Relaxed point defects in Sr2Ag5Zn5 (Pmmm)

Each is one defect in a periodic cell, named by the atoms that it adds and removes. Nearby atoms may have rearranged, and its site needn't be the most stable one. Unless it was free, the lattice is the bulk crystal's, which may come from another functional.

One Zn vacancy (Ag20Sr8Zn19), relaxed in r2SCAN:
47
Lattice="8.9585 5.4548 0 17.917 0 0 -8.9585 -10.9096 -9.772" pbc="T T T"
Ag -0.006 -8.182 -8.179
Ag 4.485 -8.182 -8.179
Ag -4.481 -8.182 -8.033
Ag 8.96 -8.182 -8.033
Zn -2.22 -6.81 -7.375
Zn 2.24 -6.808 -7.381
Zn 6.7 -6.81 -7.375
Zn 6.738 -4.099 -7.375
Zn 11.198 -4.102 -7.381
Zn 15.658 -4.099 -7.375
Zn 11.198 -6.873 -7.296
Zn 2.24 -4.037 -7.296
Ag 8.964 -5.472 -6.65
Ag 13.432 -5.472 -6.65
Ag 0.006 -5.437 -6.65
Ag 4.474 -5.437 -6.65
Ag -2.24 -5.455 -4.886
Ag 2.24 -5.455 -4.886
Ag 6.719 -5.455 -4.886
Ag 11.198 -5.455 -4.886
Sr 8.947 -2.727 -4.932
Sr 13.45 -2.727 -4.932
Sr -0.012 -2.727 -4.84
Sr 4.491 -2.727 -4.84
Ag 4.474 0.018 -3.122
Ag 8.964 -0.018 -3.122
Ag 13.432 -0.018 -3.122
Ag 17.923 0.018 -3.122
Zn 11.198 -1.418 -2.476
Zn 20.157 1.418 -2.476
Zn 2.24 -1.353 -2.391
Zn 6.7 -1.355 -2.397
Zn 15.697 -1.355 -2.397
Zn 6.738 1.355 -2.397
Zn 11.198 1.353 -2.391
Zn 15.658 1.355 -2.397
Ag 17.919 2.727 -1.739
Ag 22.394 2.727 -1.739
Ag 8.952 2.727 -1.593
Ag 13.444 2.727 -1.593
Sr 4.448 0.049 0
Sr 17.948 0.049 0
Zn 6.666 2.727 0
Zn 11.198 2.727 0
Zn 15.73 2.727 0
Sr 17.948 5.406 0
Sr 22.365 5.406 0
